Relaxed crystal structures

MnPd2 (I4/mmm), relaxed in r2SCAN:
{"group": "I4/mmm", "cell": {"a": 2.837, "c": 11.007}, "sites": [["Mn", "2a", 0, 0, 0], ["Pd", "4e", 0, 0, 0.3401]]}
